Relaxed structures from a DFT study of Al on Ga's site at the perfect basal screw dislocation in GaN (P63mc)

They can include metastable forms and reference structures, such as a clean host or a free molecule. Learned potentials proposed many of the starting structures, and made any amorphous part.

The defect in the perfect supercell (AlGa287N288), relaxed in r2SCAN:
576
Lattice="16.5425 -15.5511 0 16.5425 15.5511 0 0 0 12.7345" pbc="T T T"
N 18.38 -13.657 0
Ga 14.705 -12.966 0
N 14.705 -11.012 0
N 20.215 -11.019 0
Ga 12.867 -10.373 0
Ga 18.381 -10.373 0
N 12.867 -8.419 0
N 18.381 -8.421 0
N 23.895 -8.42 0
Ga 9.19 -7.78 0
Ga 14.705 -7.782 0
Ga 20.219 -7.782 0
N 9.19 -5.827 0
N 14.705 -5.829 0
N 20.219 -5.828 0
N 25.733 -5.827 0
Ga 7.352 -5.188 0
Ga 12.867 -5.189 0
Ga 18.381 -5.189 0
Ga 23.895 -5.189 0
N 7.352 -3.235 0
N 12.866 -3.236 0
N 18.381 -3.236 0
N 23.895 -3.236 0
N 29.41 -3.235 0
Ga 3.671 -2.586 0
Ga 9.19 -2.597 0
Ga 14.704 -2.597 0
Ga 20.219 -2.597 0
Ga 25.733 -2.597 0
N 3.629 -0.627 0
N 9.188 -0.643 0
N 14.704 -0.644 0
N 20.219 -0.644 0
N 25.734 -0.643 0
N 31.248 -0.643 0
Al 1.838 -0.01 0
Ga 7.35 -0.004 0
Ga 12.866 -0.005 0
Ga 18.381 -0.005 0
Ga 23.895 -0.005 0
Ga 29.411 -0.005 0
N 7.352 1.948 0
N 12.866 1.948 0
N 18.381 1.948 0
N 23.895 1.948 0
N 29.409 1.948 0
Ga 3.667 2.576 0
Ga 9.19 2.587 0
Ga 14.704 2.587 0
Ga 20.219 2.587 0
Ga 25.733 2.587 0
N 9.19 4.54 0
N 14.704 4.541 0
N 20.219 4.541 0
N 25.733 4.54 0
Ga 7.352 5.178 0
Ga 12.867 5.179 0
Ga 18.381 5.179 0
Ga 23.895 5.179 0
N 12.867 7.133 0
N 18.381 7.133 0
N 23.894 7.133 0
Ga 9.19 7.771 0
Ga 14.705 7.772 0
Ga 20.219 7.771 0
N 14.706 9.726 0
N 20.218 9.724 0
Ga 12.867 10.363 0
Ga 18.381 10.363 0
N 18.381 12.313 0
Ga 14.705 12.956 0
N 15.624 -13.604 1.591
Ga 17.466 -12.975 1.585
N 11.948 -11.011 1.592
N 17.463 -11.019 1.589
Ga 15.626 -10.376 1.591
Ga 21.136 -10.376 1.591
N 10.109 -8.419 1.592
N 15.625 -8.422 1.592
N 21.137 -8.422 1.591
Ga 11.948 -7.781 1.592
Ga 17.462 -7.782 1.592
Ga 22.975 -7.782 1.592
N 6.432 -5.826 1.592
N 11.947 -5.827 1.592
N 17.462 -5.828 1.592
N 22.976 -5.828 1.592
Ga 10.109 -5.189 1.592
Ga 15.624 -5.189 1.592
Ga 21.138 -5.189 1.592
Ga 26.652 -5.189 1.592
N 4.593 -3.231 1.589
N 10.109 -3.235 1.592
N 15.623 -3.236 1.592
N 21.138 -3.236 1.592
N 26.653 -3.235 1.592
Ga 6.432 -2.596 1.591
Ga 11.947 -2.597 1.592
Ga 17.462 -2.597 1.592
Ga 22.976 -2.597 1.592
Ga 28.491 -2.596 1.592
N 0.943 -0.627 1.552
N 6.426 -0.642 1.589
N 11.946 -0.643 1.592
N 17.462 -0.644 1.592
N 22.976 -0.644 1.592
N 28.491 -0.643 1.592
Ga 4.585 -0.006 1.586
Ga 10.108 -0.005 1.592
Ga 15.623 -0.005 1.592
Ga 21.138 -0.005 1.592
Ga 26.653 -0.005 1.592
Ga 32.176 -0.006 1.587
N 4.594 1.948 1.591
N 10.109 1.948 1.592
N 15.623 1.949 1.592
N 21.138 1.948 1.592
N 26.652 1.948 1.592
Ga 6.431 2.586 1.591
Ga 11.947 2.587 1.592
Ga 17.462 2.587 1.592
Ga 22.976 2.587 1.592
Ga 28.491 2.587 1.592
N 6.432 4.539 1.591
N 11.947 4.541 1.592
N 17.462 4.541 1.592
N 22.976 4.541 1.592
Ga 10.109 5.179 1.592
Ga 15.623 5.179 1.592
Ga 21.138 5.179 1.592
Ga 26.652 5.179 1.592
N 10.11 7.132 1.592
N 15.624 7.133 1.592
N 21.137 7.133 1.592
Ga 11.948 7.771 1.592
Ga 17.462 7.771 1.592
Ga 22.975 7.772 1.592
N 11.948 9.724 1.592
N 17.462 9.725 1.592
Ga 15.625 10.366 1.592
Ga 21.136 10.366 1.59
N 15.627 12.32 1.591
Ga 17.464 12.964 1.588
N 18.381 -13.604 3.183
Ga 14.706 -12.965 3.183
N 14.705 -11.012 3.183
N 20.219 -11.012 3.184
Ga 12.867 -10.373 3.183
Ga 18.38 -10.376 3.182
N 12.867 -8.419 3.184
N 18.38 -8.422 3.183
N 23.895 -8.419 3.184
Ga 9.19 -7.78 3.184
Ga 14.705 -7.782 3.183
Ga 20.218 -7.783 3.183
N 9.19 -5.827 3.184
N 14.705 -5.828 3.183
N 20.219 -5.829 3.184
N 25.733 -5.827 3.184
Ga 7.352 -5.188 3.183
Ga 12.866 -5.189 3.184
Ga 18.381 -5.189 3.184
Ga 23.895 -5.189 3.184
N 7.351 -3.234 3.183
N 12.866 -3.236 3.184
N 18.381 -3.236 3.184
N 23.895 -3.235 3.184
N 29.411 -3.234 3.183
Ga 3.676 -2.595 3.184
Ga 9.189 -2.597 3.183
Ga 14.704 -2.597 3.184
Ga 20.219 -2.597 3.184
Ga 25.733 -2.597 3.184
N 3.676 -0.643 3.184
N 9.187 -0.643 3.183
N 14.704 -0.644 3.184
N 20.219 -0.644 3.184
N 25.734 -0.643 3.184
N 31.254 -0.643 3.179
Ga 1.837 -0.006 3.174
Ga 7.348 -0.005 3.182
Ga 12.866 -0.005 3.184
Ga 18.381 -0.005 3.184
Ga 23.895 -0.005 3.184
Ga 29.413 -0.005 3.182
N 7.351 1.948 3.183
N 12.866 1.948 3.184
N 18.381 1.948 3.184
N 23.895 1.948 3.184
N 29.41 1.948 3.183
Ga 3.676 2.585 3.184
Ga 9.189 2.587 3.183
Ga 14.704 2.587 3.184
Ga 20.219 2.587 3.184
Ga 25.733 2.587 3.184
N 9.19 4.54 3.184
N 14.704 4.541 3.184
N 20.219 4.541 3.184
N 25.733 4.54 3.184
Ga 7.352 5.178 3.183
Ga 12.866 5.179 3.184
Ga 18.381 5.179 3.184
Ga 23.895 5.179 3.184
N 12.867 7.133 3.184
N 18.381 7.133 3.184
N 23.895 7.133 3.183
Ga 9.19 7.771 3.184
Ga 14.705 7.772 3.183
Ga 20.218 7.772 3.183
N 14.705 9.726 3.183
N 20.218 9.727 3.183
Ga 12.867 10.363 3.183
Ga 18.38 10.366 3.182
N 18.379 12.321 3.181
Ga 14.706 12.955 3.183
N 15.624 -13.603 4.775
Ga 17.462 -12.965 4.774
N 11.948 -11.011 4.775
N 17.462 -11.012 4.775
Ga 15.624 -10.373 4.775
Ga 21.137 -10.373 4.775
N 10.109 -8.419 4.775
N 15.624 -8.42 4.776
N 21.138 -8.42 4.775
Ga 11.948 -7.781 4.775
Ga 17.462 -7.782 4.775
Ga 22.976 -7.781 4.775
N 6.433 -5.827 4.775
N 11.947 -5.827 4.775
N 17.462 -5.828 4.775
N 22.976 -5.827 4.776
Ga 10.109 -5.189 4.775
Ga 15.624 -5.189 4.775
Ga 21.138 -5.189 4.775
Ga 26.652 -5.188 4.775
N 4.594 -3.235 4.775
N 10.108 -3.235 4.775
N 15.623 -3.236 4.775
N 21.138 -3.236 4.775
N 26.653 -3.235 4.775
Ga 6.433 -2.596 4.775
Ga 11.947 -2.597 4.775
Ga 17.462 -2.597 4.776
Ga 22.976 -2.597 4.775
Ga 28.491 -2.596 4.775
N 0.921 -0.642 4.771
N 6.432 -0.643 4.775
N 11.946 -0.643 4.775
N 17.461 -0.644 4.776
N 22.976 -0.644 4.776
N 28.493 -0.643 4.774
Ga 4.594 -0.005 4.775
Ga 10.107 -0.005 4.775
Ga 15.623 -0.005 4.776
Ga 21.138 -0.005 4.776
Ga 26.654 -0.005 4.775
Ga 32.168 -0.004 4.774
N 4.595 1.948 4.776
N 10.109 1.948 4.775
N 15.623 1.949 4.776
N 21.138 1.948 4.776
N 26.653 1.948 4.775
Ga 6.433 2.587 4.775
Ga 11.947 2.587 4.775
Ga 17.462 2.587 4.775
Ga 22.976 2.587 4.776
Ga 28.491 2.587 4.775
N 6.433 4.54 4.776
N 11.947 4.54 4.775
N 17.462 4.541 4.776
N 22.976 4.541 4.775
Ga 10.109 5.179 4.775
Ga 15.623 5.18 4.775
Ga 21.138 5.179 4.775
Ga 26.652 5.179 4.775
N 10.109 7.132 4.775
N 15.624 7.133 4.775
N 21.137 7.133 4.775
Ga 11.947 7.771 4.775
Ga 17.462 7.772 4.775
Ga 22.976 7.771 4.775
N 11.948 9.724 4.775
N 17.462 9.726 4.775
Ga 15.624 10.363 4.775
Ga 21.137 10.363 4.775
N 15.624 12.316 4.775
Ga 17.462 12.956 4.775
N 18.38 -13.603 6.367
Ga 14.705 -12.964 6.367
N 14.705 -11.011 6.367
N 20.219 -11.011 6.367
Ga 12.867 -10.372 6.367
Ga 18.381 -10.373 6.367
N 12.866 -8.419 6.367
N 18.381 -8.42 6.367
N 23.895 -8.419 6.367
Ga 9.19 -7.78 6.367
Ga 14.705 -7.781 6.367
Ga 20.219 -7.781 6.367
N 9.19 -5.827 6.367
N 14.704 -5.827 6.367
N 20.219 -5.828 6.367
N 25.733 -5.827 6.367
Ga 7.352 -5.188 6.367
Ga 12.866 -5.189 6.367
Ga 18.381 -5.189 6.367
Ga 23.895 -5.189 6.367
N 7.351 -3.235 6.367
N 12.866 -3.235 6.367
N 18.381 -3.236 6.367
N 23.895 -3.235 6.367
N 29.41 -3.235 6.367
Ga 3.676 -2.596 6.367
Ga 9.19 -2.597 6.367
Ga 14.704 -2.597 6.367
Ga 20.219 -2.597 6.367
Ga 25.734 -2.597 6.367
N 3.676 -0.643 6.367
N 9.189 -0.643 6.367
N 14.704 -0.644 6.367
N 20.219 -0.644 6.367
N 25.735 -0.643 6.367
N 31.249 -0.643 6.367
Ga 1.838 -0.005 6.367
Ga 7.351 -0.005 6.367
Ga 12.865 -0.005 6.367
Ga 18.381 -0.005 6.367
Ga 23.896 -0.005 6.367
Ga 29.411 -0.005 6.367
N 7.352 1.948 6.367
N 12.866 1.948 6.367
N 18.381 1.949 6.367
N 23.895 1.948 6.367
N 29.41 1.948 6.367
Ga 3.676 2.587 6.367
Ga 9.19 2.587 6.367
Ga 14.704 2.587 6.367
Ga 20.219 2.587 6.367
Ga 25.734 2.587 6.367
N 9.19 4.54 6.367
N 14.704 4.541 6.367
N 20.219 4.541 6.367
N 25.733 4.54 6.367
Ga 7.352 5.179 6.367
Ga 12.866 5.179 6.367
Ga 18.38 5.18 6.367
Ga 23.895 5.179 6.367
N 12.866 7.132 6.367
N 18.38 7.133 6.367
N 23.895 7.133 6.367
Ga 9.19 7.771 6.367
Ga 14.705 7.771 6.367
Ga 20.219 7.771 6.367
N 14.705 9.725 6.367
N 20.218 9.725 6.367
Ga 12.867 10.363 6.367
Ga 18.381 10.364 6.367
N 18.38 12.317 6.367
Ga 14.705 12.955 6.367
N 15.624 -13.603 7.959
Ga 17.462 -12.965 7.96
N 11.948 -11.011 7.959
N 17.462 -11.012 7.959
Ga 15.624 -10.373 7.959
Ga 21.137 -10.373 7.959
N 10.109 -8.419 7.959
N 15.624 -8.42 7.959
N 21.138 -8.42 7.959
Ga 11.948 -7.781 7.959
Ga 17.462 -7.782 7.96
Ga 22.976 -7.781 7.959
N 6.433 -5.827 7.959
N 11.947 -5.827 7.959
N 17.462 -5.828 7.959
N 22.976 -5.827 7.959
Ga 10.109 -5.189 7.959
Ga 15.624 -5.189 7.959
Ga 21.138 -5.189 7.959
Ga 26.652 -5.189 7.959
N 4.595 -3.235 7.959
N 10.108 -3.235 7.959
N 15.623 -3.236 7.959
N 21.138 -3.236 7.959
N 26.653 -3.235 7.959
Ga 6.433 -2.596 7.959
Ga 11.947 -2.597 7.959
Ga 17.462 -2.597 7.959
Ga 22.976 -2.597 7.959
Ga 28.491 -2.596 7.959
N 0.92 -0.642 7.964
N 6.432 -0.643 7.959
N 11.946 -0.643 7.959
N 17.461 -0.644 7.959
N 22.977 -0.644 7.959
N 28.493 -0.643 7.96
Ga 4.594 -0.005 7.96
Ga 10.107 -0.005 7.96
Ga 15.623 -0.005 7.959
Ga 21.138 -0.005 7.959
Ga 26.654 -0.005 7.96
Ga 32.167 -0.004 7.96
N 4.595 1.948 7.959
N 10.109 1.948 7.959
N 15.623 1.949 7.959
N 21.138 1.948 7.959
N 26.653 1.948 7.959
Ga 6.433 2.587 7.959
Ga 11.947 2.587 7.959
Ga 17.462 2.587 7.959
Ga 22.976 2.587 7.959
Ga 28.491 2.587 7.959
N 6.433 4.54 7.959
N 11.947 4.54 7.959
N 17.462 4.541 7.959
N 22.976 4.541 7.959
Ga 10.109 5.179 7.959
Ga 15.623 5.18 7.959
Ga 21.138 5.179 7.959
Ga 26.652 5.179 7.959
N 10.109 7.132 7.959
N 15.624 7.133 7.959
N 21.137 7.133 7.959
Ga 11.947 7.771 7.959
Ga 17.462 7.772 7.959
Ga 22.976 7.771 7.959
N 11.948 9.724 7.959
N 17.462 9.726 7.96
Ga 15.624 10.363 7.959
Ga 21.137 10.363 7.959
N 15.624 12.317 7.959
Ga 17.462 12.956 7.96
N 18.38 -13.604 9.551
Ga 14.706 -12.965 9.552
N 14.705 -11.012 9.551
N 20.219 -11.013 9.551
Ga 12.867 -10.373 9.551
Ga 18.38 -10.376 9.553
N 12.867 -8.419 9.551
N 18.38 -8.422 9.552
N 23.895 -8.419 9.551
Ga 9.19 -7.78 9.551
Ga 14.705 -7.782 9.551
Ga 20.218 -7.782 9.552
N 9.19 -5.827 9.551
N 14.705 -5.828 9.551
N 20.219 -5.829 9.551
N 25.733 -5.827 9.551
Ga 7.352 -5.188 9.551
Ga 12.866 -5.189 9.551
Ga 18.381 -5.189 9.551
Ga 23.895 -5.189 9.551
N 7.351 -3.234 9.552
N 12.866 -3.236 9.551
N 18.381 -3.236 9.551
N 23.895 -3.236 9.551
N 29.411 -3.234 9.551
Ga 3.676 -2.595 9.551
Ga 9.189 -2.597 9.551
Ga 14.704 -2.597 9.551
Ga 20.219 -2.597 9.551
Ga 25.733 -2.597 9.551
N 3.676 -0.643 9.551
N 9.187 -0.643 9.552
N 14.704 -0.644 9.551
N 20.219 -0.644 9.551
N 25.734 -0.643 9.551
N 31.254 -0.642 9.555
Ga 1.837 -0.006 9.56
Ga 7.348 -0.005 9.553
Ga 12.866 -0.005 9.551
Ga 18.381 -0.005 9.551
Ga 23.895 -0.005 9.551
Ga 29.413 -0.005 9.553
N 7.351 1.948 9.552
N 12.866 1.948 9.551
N 18.381 1.948 9.551
N 23.895 1.948 9.551
N 29.41 1.948 9.551
Ga 3.676 2.585 9.551
Ga 9.189 2.587 9.551
Ga 14.704 2.587 9.551
Ga 20.219 2.587 9.551
Ga 25.733 2.587 9.551
N 9.19 4.54 9.551
N 14.704 4.541 9.551
N 20.219 4.541 9.551
N 25.733 4.54 9.551
Ga 7.352 5.178 9.551
Ga 12.866 5.179 9.551
Ga 18.381 5.179 9.551
Ga 23.895 5.179 9.551
N 12.867 7.133 9.551
N 18.381 7.133 9.551
N 23.895 7.133 9.551
Ga 9.19 7.771 9.551
Ga 14.705 7.772 9.551
Ga 20.218 7.772 9.551
N 14.705 9.726 9.552
N 20.218 9.727 9.552
Ga 12.867 10.363 9.551
Ga 18.38 10.366 9.552
N 18.379 12.321 9.554
Ga 14.706 12.956 9.551
N 15.624 -13.604 11.143
N 11.948 -11.011 11.143
N 17.463 -11.019 11.146
Ga 15.625 -10.376 11.143
Ga 21.136 -10.376 11.144
N 10.109 -8.419 11.143
N 15.624 -8.422 11.143
N 21.137 -8.422 11.143
Ga 11.948 -7.781 11.143
Ga 17.462 -7.782 11.143
Ga 22.975 -7.782 11.143
N 6.432 -5.825 11.143
N 11.947 -5.827 11.143
N 17.462 -5.828 11.143
N 22.976 -5.828 11.143
Ga 10.109 -5.189 11.143
Ga 15.624 -5.189 11.143
Ga 21.138 -5.189 11.143
Ga 26.652 -5.189 11.143
N 4.593 -3.231 11.145
N 10.109 -3.235 11.143
N 15.623 -3.236 11.143
N 21.138 -3.236 11.143
N 26.653 -3.235 11.143
Ga 6.432 -2.596 11.144
Ga 11.947 -2.597 11.143
Ga 17.462 -2.597 11.143
Ga 22.976 -2.597 11.143
Ga 28.491 -2.596 11.143
N 6.425 -0.642 11.146
N 11.946 -0.643 11.143
N 17.462 -0.644 11.143
N 22.976 -0.644 11.143
N 28.491 -0.643 11.143
Ga 4.585 -0.006 11.149
Ga 10.108 -0.005 11.143
Ga 15.623 -0.005 11.143
Ga 21.138 -0.005 11.143
Ga 26.653 -0.005 11.143
Ga 32.176 -0.006 11.148
N 4.594 1.947 11.143
N 10.109 1.948 11.143
N 15.623 1.948 11.143
N 21.138 1.948 11.143
N 26.652 1.948 11.143
Ga 6.431 2.586 11.143
Ga 11.947 2.587 11.143
Ga 17.462 2.587 11.143
Ga 22.976 2.587 11.143
Ga 28.49 2.587 11.143
N 6.432 4.539 11.143
N 11.947 4.541 11.143
N 17.462 4.541 11.143
N 22.976 4.541 11.143
Ga 10.109 5.179 11.143
Ga 15.623 5.179 11.143
Ga 21.138 5.179 11.143
Ga 26.652 5.179 11.143
N 10.11 7.132 11.143
N 15.624 7.133 11.143
N 21.137 7.133 11.143
Ga 11.948 7.771 11.143
Ga 17.462 7.771 11.143
Ga 22.975 7.772 11.143
N 11.948 9.724 11.143
N 17.462 9.724 11.143
Ga 15.625 10.366 11.143
Ga 21.136 10.366 11.144
N 15.627 12.32 11.143
Ga 17.464 12.965 11.147
Ga 17.466 -12.975 11.15
N 0.942 -0.627 11.182
